Relaxed structures from a DFT study of these cases:
- tetrakis(dimethylamido)hafnium adsorbed on a full inhibitor layer of ethanol (bound by EtOH + OH* → C2H5O* + H2O; 5.4 per nm²), less one molecule per cell, on amorphous Al2O3 with 7.2 OH per nm²
- the reaction [C2H5O]* + Hf(NMe2)4 → NMe2* + [C2H5O]Hf(NMe2)3 (Hf(NMe2)4 = tetrakis(dimethylamido)hafnium) at a full inhibitor layer of ethanol (bound by EtOH + OH* → C2H5O* + H2O; 5.4 per nm²), less one molecule per cell, on amorphous Al2O3 with 7.2 OH per nm²
- the reaction O-H* + Hf(NMe2)4 → O-Hf(NMe2)3* + HNMe2 (Hf(NMe2)4 = tetrakis(dimethylamido)hafnium) at a full inhibitor layer of ethanol (bound by EtOH + OH* → C2H5O* + H2O; 5.4 per nm²), less one molecule per cell, on amorphous Al2O3 with 7.2 OH per nm²
- the reaction O-H* + Hf(NMe2)4 → O-Hf(NMe2)3* + HNMe2 (Hf(NMe2)4 = tetrakis(dimethylamido)hafnium) at a full inhibitor layer of ethanol (bound by EtOH + OH* → C2H5O* + H2O; 5.4 per nm²) on amorphous Al2O3 with 7.2 OH per nm²
- the reaction [C2H5O]* + Hf(NMe2)4 → NMe2* + [C2H5O]Hf(NMe2)3 (Hf(NMe2)4 = tetrakis(dimethylamido)hafnium) at a full inhibitor layer of ethanol (bound by EtOH + OH* → C2H5O* + H2O; 5.4 per nm²) on amorphous Al2O3 with 7.2 OH per nm²
- tetrakis(dimethylamido)hafnium adsorbed on a full inhibitor layer of ethanol (bound by EtOH + OH* → C2H5O* + H2O; 5.4 per nm²) on amorphous Al2O3 with 7.2 OH per nm²

They can include metastable forms and reference structures, such as a clean host or a free molecule. Learned potentials proposed many of the starting structures, and made any amorphous part.

A slab (Al36C20H62HfN4O61), relaxed in r2SCAN+rVV10 with the first 52 atoms held:
184
Lattice="10.3634 0 0 -0.0736 10.699 0 0 0 32.5" pbc="T T F"
H 0.559 4.656 6
H 9.607 0.713 6.199
H 5.632 10.403 6.731
O 0.467 5.129 6.829
O 9.748 10.666 6.761
H 9.216 6.821 7.071
O 5.081 10.394 7.52
H 5.85 3.325 7.611
H 1.074 0.032 7.696
O 8.667 6.339 7.703
O 9.895 2.857 7.856
O 7.309 9.059 7.923
O 7.394 1.112 8.008
O 5.21 2.731 8.013
O 2.407 3.369 8.13
Al 9.449 4.684 8.081
Al 1.776 5.05 8.104
O 2.843 6.349 8.106
Al 8.641 10.293 8.097
O 1.708 0.529 8.281
Al 1.059 2.227 8.485
Al 5.694 1.061 8.626
O 7.882 4.029 8.639
O 9.609 8.793 8.656
Al 8.473 2.212 8.85
Al 5.698 9.097 8.78
Al 8.071 7.672 8.858
O 3.776 9.044 9.201
Al 3.864 3.176 9.336
O 0.419 4.942 9.326
O 9.387 0.712 9.424
Al 3.141 7.388 9.432
O 4.031 1.361 9.509
O 6.329 7.542 9.528
Al 2.936 10.63 9.5
O 5.972 10.427 9.972
Al 6.879 4.149 10.114
O 0.801 2.328 10.245
O 5.134 4.168 10.174
Al 10.305 8.272 10.16
O 1.593 7.613 10.329
O 9.011 7.104 10.36
O 7.605 2.534 10.503
O 2.728 4.054 10.619
Al 0.226 0.58 10.739
O 4.096 6.629 10.674
Al 0.954 4.024 10.781
O 1.936 10.629 10.955
O 7.274 5.504 11.122
Al 5.875 6.843 11.183
O 9.971 9.604 11.252
Al 4.009 4.947 11.604
Al 5.877 10.117 11.641
Al 8.896 5.925 11.702
O 10.083 4.568 11.963
Al 8.002 1.818 12.098
Al 1.999 7.277 12.078
O 9.717 1.299 12.201
O 6.368 8.455 12.208
O 4.379 10.562 12.491
O 6.865 0.55 12.597
O 2.487 5.645 12.582
O 5.228 5.971 12.62
O 0.296 7.437 12.673
Al 2.548 10.418 12.683
O 4.5 3.58 12.757
Al 10.111 9.148 12.904
O 2.747 8.545 13.054
O 7.588 3.122 13.174
O 2.285 1.472 13.296
O 8.64 5.936 13.512
O 0.899 10.255 13.53
Al 0.36 1.243 13.725
Al 3.516 2.552 13.759
Al 6 3.347 13.796
Al 9.73 4.361 13.854
Al 7.087 8.526 13.897
Al 5.384 0.243 14.025
O 8.834 8.607 13.952
Al 2.275 5.411 14.31
Al 5.128 6.17 14.321
O 0.146 2.879 14.35
Al 9.958 7.064 14.446
O 5.051 1.917 14.484
O 0.586 5.537 14.586
O 6.497 7.147 14.791
O 6.625 9.995 14.821
O 2.875 3.821 14.875
O 6.016 4.729 14.92
O 3.49 6.613 14.886
Al 2.84 8.384 14.919
O 3.893 10.018 14.884
O 9.428 0.809 14.973
Al 7.634 5.624 15.066
O 0.978 8.072 15.182
O 8.637 4.176 15.375
Al 8.076 0.008 15.741
Al 9.239 2.515 15.738
O 8.848 6.757 15.892
H 3.906 10.085 15.858
H 0.767 8.558 15.988
H 2.454 2.288 16.208
C 2.513 3.381 16.229
O 7.572 1.68 16.27
H 1.505 3.736 16.437
O 3.002 8.693 16.67
H 4.538 3.54 16.921
H 4.982 1.232 16.975
O 8.359 9.665 17.063
C 3.541 3.876 17.207
H 3.548 4.967 17.242
C 9.243 6.532 17.242
O 10.095 2.464 17.264
H 9.9 5.659 17.281
H 6.603 3.081 17.407
H 2.448 6.855 17.449
C 6.915 2.033 17.488
H 4.945 6.991 17.453
H 9.801 7.404 17.591
H 7.431 5.466 17.747
C 2.959 7.791 17.737
H 6.045 0.093 17.84
C 5.73 1.138 17.765
H 10.287 9.342 17.75
H 9.803 0.303 17.885
H 7.374 7.227 18.027
C 9.397 9.961 17.974
C 8.005 6.339 18.089
H 3.32 3.502 18.21
C 4.362 7.49 18.233
H 7.636 1.963 18.31
H 3.256 10.455 18.316
H 2.598 1.371 18.381
C 10.024 3.291 18.386
H 9.097 3.885 18.388
H 0.489 4.025 18.377
H 4.876 8.424 18.475
H 2.363 8.221 18.557
H 5.256 1.416 18.711
H 1.558 10.641 18.743
C 2.625 0.394 18.863
H 8.264 6.154 19.134
H 4.354 6.857 19.122
H 5.15 4.615 19.232
C 8.956 9.683 19.398
H 8.691 8.633 19.533
H 2.652 5.2 19.608
H 8.075 10.284 19.638
C 10.104 2.513 19.69
H 9.272 1.809 19.782
H 0.669 1.942 19.756
H 9.747 9.939 20.109
N 2.979 0.529 20.255
C 5.136 4.299 20.285
H 5.898 3.525 20.413
H 10.064 3.197 20.543
H 3.583 9.231 20.548
C 2.818 4.834 20.632
N 3.834 3.801 20.689
H 5.438 5.172 20.884
H 1.867 9.499 20.921
H 5.762 10.652 20.94
H 1.864 4.453 21.005
C 2.866 9.958 20.959
H 3.097 5.709 21.242
H 7.225 0.907 21.489
Hf 3.535 1.971 21.552
C 6.267 0.463 21.805
H 3.121 10.088 22.022
H 0.789 0.672 22.329
N 5.362 1.471 22.312
H 6.431 10.399 22.563
N 2.057 2.229 22.939
H 10.314 2.068 23.016
C 0.854 1.443 23.1
H 6.877 2.649 23.207
C 5.922 2.159 23.456
H 5.241 2.935 23.818
H 3.014 3.919 23.75
C 2.135 3.29 23.921
H 1.253 3.948 23.871
H 0.815 0.948 24.082
H 6.114 1.475 24.296
H 2.195 2.903 24.95

A slab (Al36C20H62HfN4O61), relaxed in r2SCAN+rVV10 with the first 52 atoms held:
184
Lattice="10.3634 0 0 -0.0736 10.699 0 0 0 32.5" pbc="T T F"
H 0.559 4.656 6
H 9.607 0.713 6.199
H 5.632 10.403 6.731
O 0.467 5.129 6.829
O 9.748 10.666 6.761
H 9.216 6.821 7.071
O 5.081 10.394 7.52
H 5.85 3.325 7.611
H 1.074 0.032 7.696
O 8.667 6.339 7.703
O 9.895 2.857 7.856
O 7.309 9.059 7.923
O 7.394 1.112 8.008
O 5.21 2.731 8.013
O 2.407 3.369 8.13
Al 9.449 4.684 8.081
Al 1.776 5.05 8.104
O 2.843 6.349 8.106
Al 8.641 10.293 8.097
O 1.708 0.529 8.281
Al 1.059 2.227 8.485
Al 5.694 1.061 8.626
O 7.882 4.029 8.639
O 9.609 8.793 8.656
Al 8.473 2.212 8.85
Al 5.698 9.097 8.78
Al 8.071 7.672 8.858
O 3.776 9.044 9.201
Al 3.864 3.176 9.336
O 0.419 4.942 9.326
O 9.387 0.712 9.424
Al 3.141 7.388 9.432
O 4.031 1.361 9.509
O 6.329 7.542 9.528
Al 2.936 10.63 9.5
O 5.972 10.427 9.972
Al 6.879 4.149 10.114
O 0.801 2.328 10.245
O 5.134 4.168 10.174
Al 10.305 8.272 10.16
O 1.593 7.613 10.329
O 9.011 7.104 10.36
O 7.605 2.534 10.503
O 2.728 4.054 10.619
Al 0.226 0.58 10.739
O 4.096 6.629 10.674
Al 0.954 4.024 10.781
O 1.936 10.629 10.955
O 7.274 5.504 11.122
Al 5.875 6.843 11.183
O 9.971 9.604 11.252
Al 4.009 4.947 11.604
Al 5.877 10.118 11.641
Al 8.896 5.926 11.702
O 10.084 4.569 11.964
Al 8.001 1.819 12.098
Al 2 7.278 12.08
O 9.717 1.298 12.203
O 6.369 8.454 12.204
O 4.379 10.557 12.498
O 6.863 0.552 12.594
O 2.484 5.643 12.577
O 5.228 5.97 12.619
O 0.295 7.437 12.671
Al 2.548 10.416 12.682
O 4.491 3.584 12.769
Al 10.112 9.148 12.902
O 2.748 8.544 13.06
O 7.585 3.122 13.173
O 2.286 1.47 13.308
O 8.642 5.94 13.512
O 0.901 10.254 13.527
Al 0.364 1.242 13.726
Al 3.513 2.552 13.775
Al 5.998 3.344 13.801
Al 9.732 4.367 13.854
Al 7.088 8.521 13.89
Al 5.387 0.239 14.03
O 8.836 8.613 13.953
O 0.141 2.88 14.347
Al 2.278 5.407 14.305
Al 5.126 6.168 14.32
Al 9.96 7.068 14.447
O 5.049 1.912 14.485
O 0.59 5.544 14.587
O 6.493 7.146 14.785
O 6.634 9.99 14.81
O 2.876 3.822 14.895
O 6.014 4.728 14.923
O 3.487 6.607 14.88
Al 2.845 8.381 14.929
O 3.909 10.001 14.903
O 9.447 0.798 14.982
Al 7.632 5.626 15.065
O 0.971 8.088 15.186
O 8.64 4.182 15.372
Al 8.081 0.003 15.735
Al 9.23 2.513 15.727
O 8.838 6.768 15.88
H 0.71 8.651 15.925
H 3.937 10.079 15.875
O 7.552 1.683 16.21
C 2.468 3.424 16.248
H 2.428 2.331 16.269
H 1.448 3.771 16.401
O 3.04 8.644 16.681
H 4.926 1.3 16.919
H 4.442 3.595 17.101
O 8.315 9.684 17.084
H 3.469 5.069 17.208
O 10.042 2.466 17.278
H 6.586 3.088 17.344
C 3.434 3.979 17.26
C 9.169 6.651 17.258
H 2.221 6.852 17.322
C 6.886 2.036 17.423
H 9.869 5.822 17.389
H 9.653 7.575 17.577
H 5.971 0.1 17.716
C 5.686 1.156 17.688
H 7.389 5.517 17.729
C 2.633 7.797 17.716
H 7.228 7.287 17.903
C 7.897 6.438 18.049
H 9.524 0.386 18.122
H 4.596 6.995 18.114
H 7.602 1.957 18.247
C 9.078 10.057 18.215
C 9.947 3.379 18.333
H 3.107 3.702 18.264
H 9.011 3.956 18.277
H 0.4 4.124 18.272
H 1.814 8.265 18.287
H 9.973 9.416 18.286
H 2.858 10.446 18.254
H 2.991 1.511 18.364
H 1.44 0.679 18.462
H 5.246 1.417 18.655
C 3.791 7.503 18.651
C 2.497 0.623 18.755
H 4.195 8.438 19.048
H 8.106 6.324 19.116
H 3.477 6.876 19.49
C 8.266 9.91 19.489
H 7.405 10.582 19.479
H 7.892 8.891 19.598
C 10.026 2.715 19.698
H 4.733 4.73 19.744
H 9.215 1.993 19.834
H 0.612 2.193 19.837
H 6.729 3.326 19.892
N 2.657 0.571 20.191
H 2.171 9.192 20.392
H 8.871 10.151 20.368
H 9.937 3.47 20.485
H 0.765 10.258 20.602
C 4.439 4.347 20.732
H 3.346 4.387 20.792
H 5.177 9.851 20.784
C 1.846 10.167 20.783
C 6.367 2.949 20.861
N 4.923 2.998 20.944
H 6.73 1.926 20.984
H 4.839 5.052 21.48
H 6.844 3.569 21.638
Hf 3.686 1.528 21.651
C 5.391 9.763 21.854
H 1.99 10.136 21.873
H 6.485 9.742 21.969
H 5.009 8.785 22.189
H 0.558 1.545 22.39
N 4.872 0.162 22.589
N 2.394 2.369 22.978
H 0.444 3.182 23.048
C 0.967 2.219 23.146
H 4.039 3.407 23.783
C 2.961 3.288 23.944
H 2.509 4.289 23.87
C 5.155 0.076 24.003
H 0.715 1.813 24.137
H 6.237 0.109 24.202
H 4.702 9.838 24.44
H 4.69 0.904 24.544
H 2.818 2.94 24.978

A slab (Al36C20H62HfN4O61), relaxed in r2SCAN+rVV10 with the first 52 atoms held:
184
Lattice="10.3634 0 0 -0.0736 10.699 0 0 0 32.5" pbc="T T F"
H 0.559 4.656 6
H 9.607 0.713 6.199
H 5.632 10.403 6.731
O 0.467 5.129 6.829
O 9.748 10.666 6.761
H 9.216 6.821 7.071
O 5.081 10.394 7.52
H 5.85 3.325 7.611
H 1.074 0.032 7.696
O 8.667 6.339 7.703
O 9.895 2.857 7.856
O 7.309 9.059 7.923
O 7.394 1.112 8.008
O 5.21 2.731 8.013
O 2.407 3.369 8.13
Al 9.449 4.684 8.081
Al 1.776 5.05 8.104
O 2.843 6.349 8.106
Al 8.641 10.293 8.097
O 1.708 0.529 8.281
Al 1.059 2.227 8.485
Al 5.694 1.061 8.626
O 7.882 4.029 8.639
O 9.609 8.793 8.656
Al 8.473 2.212 8.85
Al 5.698 9.097 8.78
Al 8.071 7.672 8.858
O 3.776 9.044 9.201
Al 3.864 3.176 9.336
O 0.419 4.942 9.326
O 9.387 0.712 9.424
Al 3.141 7.388 9.432
O 4.031 1.361 9.509
O 6.329 7.542 9.528
Al 2.936 10.63 9.5
O 5.972 10.427 9.972
Al 6.879 4.149 10.114
O 0.801 2.328 10.245
O 5.134 4.168 10.174
Al 10.305 8.272 10.16
O 1.593 7.613 10.329
O 9.011 7.104 10.36
O 7.605 2.534 10.503
O 2.728 4.054 10.619
Al 0.226 0.58 10.739
O 4.096 6.629 10.674
Al 0.954 4.024 10.781
O 1.936 10.629 10.955
O 7.274 5.504 11.122
Al 5.875 6.843 11.183
O 9.971 9.604 11.252
Al 4.009 4.947 11.604
Al 5.877 10.116 11.64
Al 8.896 5.925 11.702
O 10.083 4.568 11.964
Al 8.002 1.818 12.098
Al 2 7.276 12.078
O 9.717 1.3 12.202
O 6.367 8.456 12.208
O 4.378 10.561 12.489
O 6.863 0.551 12.597
O 2.487 5.644 12.582
O 5.228 5.972 12.621
O 0.295 7.437 12.673
Al 2.548 10.418 12.683
O 4.499 3.58 12.758
Al 10.111 9.148 12.904
O 2.748 8.544 13.054
O 7.588 3.122 13.174
O 2.285 1.472 13.298
O 8.64 5.937 13.511
O 0.899 10.255 13.531
Al 0.362 1.244 13.725
Al 3.516 2.552 13.761
Al 5.999 3.347 13.797
Al 9.731 4.361 13.854
Al 7.087 8.525 13.896
Al 5.385 0.244 14.023
O 8.835 8.608 13.954
Al 2.275 5.411 14.311
Al 5.127 6.17 14.321
O 0.146 2.879 14.352
Al 9.958 7.065 14.447
O 5.052 1.916 14.485
O 0.586 5.537 14.587
O 6.497 7.147 14.791
O 6.624 9.993 14.82
O 2.874 3.821 14.878
O 6.015 4.729 14.922
O 3.49 6.612 14.887
Al 2.841 8.385 14.919
O 3.893 10.018 14.883
O 9.429 0.809 14.973
Al 7.633 5.623 15.065
O 0.98 8.071 15.183
O 8.636 4.175 15.377
Al 8.077 0.002 15.737
Al 9.237 2.514 15.739
O 8.846 6.756 15.892
H 3.909 10.086 15.856
H 0.761 8.569 15.98
H 2.451 2.285 16.208
C 2.507 3.379 16.23
O 7.571 1.673 16.273
H 1.498 3.732 16.434
O 3.006 8.694 16.67
H 4.528 3.537 16.937
H 4.976 1.225 16.982
O 8.365 9.653 17.053
C 3.529 3.874 17.214
C 9.238 6.534 17.243
O 10.091 2.464 17.267
H 3.537 4.965 17.25
H 9.896 5.662 17.283
H 6.6 3.068 17.416
H 2.433 6.859 17.44
C 6.913 2.02 17.493
H 4.927 6.972 17.482
H 9.791 7.408 17.594
H 7.427 5.461 17.74
C 2.945 7.792 17.736
H 10.296 9.344 17.741
H 6.044 0.075 17.828
C 5.729 1.122 17.766
H 9.797 0.301 17.88
H 7.363 7.223 18.02
C 9.4 9.955 17.966
C 7.997 6.337 18.085
H 3.3 3.501 18.216
H 7.635 1.947 18.315
C 4.339 7.482 18.251
H 3.216 10.45 18.304
H 2.604 1.387 18.393
C 10.014 3.296 18.386
H 9.082 3.881 18.387
H 0.474 4.037 18.372
H 2.34 8.225 18.549
H 4.86 8.413 18.494
H 5.262 1.389 18.718
H 1.532 10.681 18.771
C 2.615 0.406 18.869
H 8.251 6.153 19.132
H 4.313 6.854 19.144
H 5.142 4.627 19.219
C 8.959 9.669 19.389
H 8.707 8.615 19.521
H 8.072 10.259 19.627
C 10.104 2.526 19.694
H 2.63 5.185 19.653
H 9.286 1.807 19.788
H 0.68 1.974 19.764
H 9.747 9.932 20.102
N 3.005 0.526 20.253
C 5.15 4.306 20.27
H 5.92 3.537 20.381
H 10.05 3.216 20.543
H 3.575 9.215 20.526
N 3.859 3.796 20.696
C 2.835 4.823 20.672
H 5.455 5.18 20.869
H 1.873 9.517 20.942
C 2.883 9.955 20.955
H 5.774 10.519 21.038
H 1.898 4.435 21.081
H 3.13 5.7 21.271
H 7.271 0.791 21.452
Hf 3.595 1.957 21.548
C 6.314 0.403 21.837
H 3.165 10.078 22.014
H 0.798 0.749 22.235
N 5.447 1.48 22.26
H 6.485 10.415 22.663
H 0.025 2.117 23.047
N 2.136 2.195 22.959
H 7.026 2.705 22.951
C 0.901 1.449 23.068
C 6.066 2.284 23.292
H 5.424 3.127 23.57
H 3.182 3.758 23.901
H 0.847 0.873 24.006
C 2.269 3.165 24.025
H 1.423 3.87 24.034
H 6.267 1.707 24.207
H 2.312 2.692 25.018

A slab (Al36C12H38O61), relaxed in r2SCAN+rVV10 with the first 52 atoms held:
147
Lattice="10.3634 0 0 -0.0736 10.699 0 0 0 27.5" pbc="T T F"
H 0.559 4.656 6
H 9.607 0.713 6.199
H 5.632 10.403 6.731
O 0.467 5.129 6.829
O 9.748 10.666 6.761
H 9.216 6.821 7.071
O 5.081 10.394 7.52
H 5.85 3.325 7.611
H 1.074 0.032 7.696
O 8.667 6.339 7.703
O 9.895 2.857 7.856
O 7.309 9.059 7.923
O 7.394 1.112 8.008
O 5.21 2.731 8.013
O 2.407 3.369 8.13
Al 9.449 4.684 8.081
Al 1.776 5.05 8.104
O 2.843 6.349 8.106
Al 8.641 10.293 8.097
O 1.708 0.529 8.281
Al 1.059 2.227 8.485
Al 5.694 1.061 8.626
O 7.882 4.029 8.639
O 9.609 8.793 8.656
Al 8.473 2.212 8.85
Al 5.698 9.097 8.78
Al 8.071 7.672 8.858
O 3.776 9.044 9.201
Al 3.864 3.176 9.336
O 0.419 4.942 9.326
O 9.387 0.712 9.424
Al 3.141 7.388 9.432
O 4.031 1.361 9.509
O 6.329 7.542 9.528
Al 2.936 10.63 9.5
O 5.972 10.427 9.972
Al 6.879 4.149 10.114
O 0.801 2.328 10.245
O 5.134 4.168 10.174
Al 10.305 8.272 10.16
O 1.593 7.613 10.329
O 9.011 7.104 10.36
O 7.605 2.534 10.503
O 2.728 4.054 10.619
Al 0.226 0.58 10.739
O 4.096 6.629 10.674
Al 0.954 4.024 10.781
O 1.936 10.629 10.955
O 7.274 5.504 11.122
Al 5.875 6.843 11.183
O 9.971 9.604 11.252
Al 4.009 4.947 11.604
Al 5.876 10.116 11.641
Al 8.896 5.926 11.701
O 10.085 4.571 11.963
Al 8 1.817 12.097
Al 2.001 7.278 12.081
O 9.716 1.301 12.197
O 6.369 8.454 12.206
O 4.38 10.561 12.492
O 6.865 0.547 12.598
O 2.489 5.646 12.585
O 5.228 5.971 12.621
O 0.297 7.438 12.674
Al 2.55 10.417 12.684
O 4.492 3.583 12.765
Al 10.113 9.149 12.904
O 2.747 8.545 13.061
O 7.581 3.119 13.172
O 2.286 1.473 13.301
O 8.643 5.939 13.509
O 0.9 10.257 13.53
Al 0.363 1.246 13.719
Al 3.515 2.553 13.771
Al 5.995 3.348 13.797
Al 9.736 4.368 13.851
Al 7.088 8.523 13.893
Al 5.389 0.242 14.026
O 8.837 8.608 13.954
O 0.147 2.884 14.341
Al 2.28 5.411 14.314
Al 5.126 6.172 14.321
Al 9.96 7.067 14.449
O 5.052 1.915 14.487
O 0.59 5.541 14.589
O 6.498 7.147 14.788
O 6.63 9.99 14.819
O 2.882 3.823 14.895
O 6.012 4.73 14.923
O 3.49 6.615 14.893
Al 2.841 8.389 14.931
O 3.902 10.014 14.889
O 9.425 0.814 14.956
Al 7.632 5.624 15.06
O 0.977 8.077 15.19
O 8.634 4.175 15.364
Al 9.228 2.514 15.722
Al 8.016 10.694 15.731
O 8.847 6.751 15.89
H 3.919 10.079 15.863
H 0.744 8.596 15.97
H 2.4 2.295 16.219
C 2.474 3.387 16.237
O 7.568 1.662 16.263
H 1.467 3.758 16.41
O 3.012 8.706 16.682
H 4.98 1.16 16.968
H 4.469 3.499 17.034
O 8.403 9.653 17.042
O 10.087 2.457 17.238
C 9.239 6.517 17.238
C 3.469 3.87 17.258
H 3.505 4.96 17.282
H 9.896 5.645 17.272
H 6.564 3.036 17.4
H 2.303 6.905 17.42
C 6.901 1.996 17.48
H 4.816 6.93 17.546
H 9.793 7.388 17.596
H 7.437 5.432 17.732
C 2.854 7.807 17.742
H 6.074 0.031 17.805
C 5.735 1.069 17.751
H -0.034 9.351 17.751
H 9.823 0.302 17.885
H 7.359 7.191 18.017
C 9.429 9.956 17.967
C 7.999 6.31 18.079
H 3.172 3.515 18.247
H 7.625 1.942 18.302
H 0.508 4.051 18.286
C 4.202 7.406 18.316
C 10.107 3.257 18.377
H 9.149 3.782 18.523
H 2.245 8.272 18.531
H 5.266 1.321 18.705
H 4.738 8.291 18.664
H 8.256 6.127 19.124
H 4.093 6.712 19.154
C 8.974 9.661 19.383
H 0.995 1.896 19.486
H 8.696 8.611 19.493
C 0.057 2.442 19.62
H 8.098 10.266 19.631
H 9.634 1.711 19.816
H 9.765 9.888 20.102
H 0.152 3.089 20.495

A slab (Al36C20H62HfN4O61), relaxed in r2SCAN+rVV10 with the first 52 atoms held:
184
Lattice="10.3634 0 0 -0.0736 10.699 0 0 0 32.5" pbc="T T F"
H 0.559 4.656 6
H 9.607 0.713 6.199
H 5.632 10.403 6.731
O 0.467 5.129 6.829
O 9.748 10.666 6.761
H 9.216 6.821 7.071
O 5.081 10.394 7.52
H 5.85 3.325 7.611
H 1.074 0.032 7.696
O 8.667 6.339 7.703
O 9.895 2.857 7.856
O 7.309 9.059 7.923
O 7.394 1.112 8.008
O 5.21 2.731 8.013
O 2.407 3.369 8.13
Al 9.449 4.684 8.081
Al 1.776 5.05 8.104
O 2.843 6.349 8.106
Al 8.641 10.293 8.097
O 1.708 0.529 8.281
Al 1.059 2.227 8.485
Al 5.694 1.061 8.626
O 7.882 4.029 8.639
O 9.609 8.793 8.656
Al 8.473 2.212 8.85
Al 5.698 9.097 8.78
Al 8.071 7.672 8.858
O 3.776 9.044 9.201
Al 3.864 3.176 9.336
O 0.419 4.942 9.326
O 9.387 0.712 9.424
Al 3.141 7.388 9.432
O 4.031 1.361 9.509
O 6.329 7.542 9.528
Al 2.936 10.63 9.5
O 5.972 10.427 9.972
Al 6.879 4.149 10.114
O 0.801 2.328 10.245
O 5.134 4.168 10.174
Al 10.305 8.272 10.16
O 1.593 7.613 10.329
O 9.011 7.104 10.36
O 7.605 2.534 10.503
O 2.728 4.054 10.619
Al 0.226 0.58 10.739
O 4.096 6.629 10.674
Al 0.954 4.024 10.781
O 1.936 10.629 10.955
O 7.274 5.504 11.122
Al 5.875 6.843 11.183
O 9.971 9.604 11.252
Al 4.009 4.947 11.604
Al 5.891 10.071 11.636
Al 8.891 5.926 11.711
O 10.078 4.566 11.964
Al 8.101 1.868 12.066
Al 2.063 7.318 12.084
O 9.782 1.283 12.236
O 6.422 8.444 12.202
O 7.015 0.534 12.482
O 2.513 5.654 12.582
O 5.22 5.978 12.659
O 2.937 8.616 12.726
Al 2.609 10.336 12.667
O 4.524 10.638 12.676
O 4.465 3.579 12.755
O 0.371 7.461 12.76
Al 10.127 9.138 12.894
O 7.568 3.128 13.134
O 2.34 1.368 13.357
O 8.644 5.962 13.511
O 0.939 10.161 13.625
Al 6.001 3.49 13.744
Al 5.83 0.523 13.843
Al 0.418 1.196 13.784
Al 3.56 2.486 13.781
Al 9.727 4.373 13.864
Al 7.123 8.527 13.905
O 8.877 8.618 13.989
O 0.134 2.866 14.33
Al 2.265 5.3 14.262
Al 5.073 6.226 14.375
O 5.178 2.002 14.464
Al 10.027 7.083 14.524
O 0.596 5.52 14.601
O 6.459 7.203 14.816
O 6.698 10.054 14.772
O 2.82 3.703 14.862
O 6.015 4.789 14.928
H 3.987 9.304 14.896
H 1.247 8.852 15.044
O 9.509 0.782 15.055
Al 7.635 5.662 15.072
O 3.43 6.371 15.113
O 8.621 4.18 15.342
O 1.087 7.98 15.459
H 4.431 0.215 15.616
Al 9.246 2.53 15.747
Al 8.129 0.001 15.799
C 3.874 9.95 15.774
O 8.844 6.768 15.885
H 2.812 10.176 15.901
O 7.571 1.691 16.176
H 1.971 1.458 16.278
C 2.44 3.559 16.278
H 1.398 3.858 16.366
Al 2.477 7.25 16.432
H 3.664 1.84 16.726
C 2.625 2.166 16.789
H 5.673 2.196 16.751
H 3.065 4.271 16.812
H 5.453 8.971 16.876
C 4.418 9.298 17.024
O 8.224 9.646 17.127
C 6.684 2.231 17.162
O 10.035 2.513 17.293
H 6.941 3.287 17.28
C 9.091 6.592 17.286
H 9.789 5.767 17.419
O 3.6 8.205 17.364
H 7.283 5.443 17.55
H 9.562 7.496 17.662
H 2.323 2.143 17.837
H 4.77 5.439 17.841
O 1.921 6.366 17.773
H 10.153 9.321 17.792
H 4.416 10.018 17.847
H 7.1 7.193 17.858
H 2.026 10.006 17.929
H 9.636 0.255 18.046
C 7.77 6.337 17.968
H 4.793 3.674 18.081
C 9.261 9.897 18.072
H 0.3 4.207 18.298
H 6.519 0.447 18.369
C 9.964 3.361 18.408
C 6.761 1.505 18.483
H 8.961 3.808 18.507
C 4.726 4.643 18.588
H 2.704 4.687 18.751
H 7.763 1.579 18.903
H 7.909 6.132 19.031
C 2.003 10.27 18.986
H 1.187 0.193 19.146
H 2.947 0.231 19.191
H 6.055 1.946 19.193
H 5.591 4.75 19.242
N 3.505 4.766 19.378
Hf 2.686 7.159 19.514
H 8.474 8.487 19.498
C 8.837 9.515 19.472
H 0.961 2.245 19.668
C 10.304 2.631 19.696
H 6.063 8.815 19.705
H 10.172 6.731 19.757
N 1.992 9.105 19.826
H 8.034 10.157 19.838
H 9.638 1.784 19.87
H 3.48 2.707 19.935
H 4.461 9.543 19.931
H 9.687 9.585 20.151
C 5.159 8.807 20.333
C 3.404 3.707 20.383
N 4.551 7.492 20.396
H 10.226 3.312 20.547
H 6.422 6.514 20.677
C 0.047 6.471 20.791
H 2.451 3.796 20.899
H 9.886 5.529 21.028
N 1.475 6.354 20.962
H 4.208 3.804 21.114
C 5.423 6.617 21.138
H 4.998 5.62 21.242
C 1.862 9.537 21.206
H 5.466 9.156 21.333
H 9.975 7.253 21.436
H 0.958 10.15 21.361
H 2.717 10.163 21.516
H 1.813 8.685 21.884
H 5.598 7.002 22.156
C 1.822 5.99 22.314
H 2.905 5.922 22.433
H 1.385 5.02 22.606
H 1.454 6.728 23.047
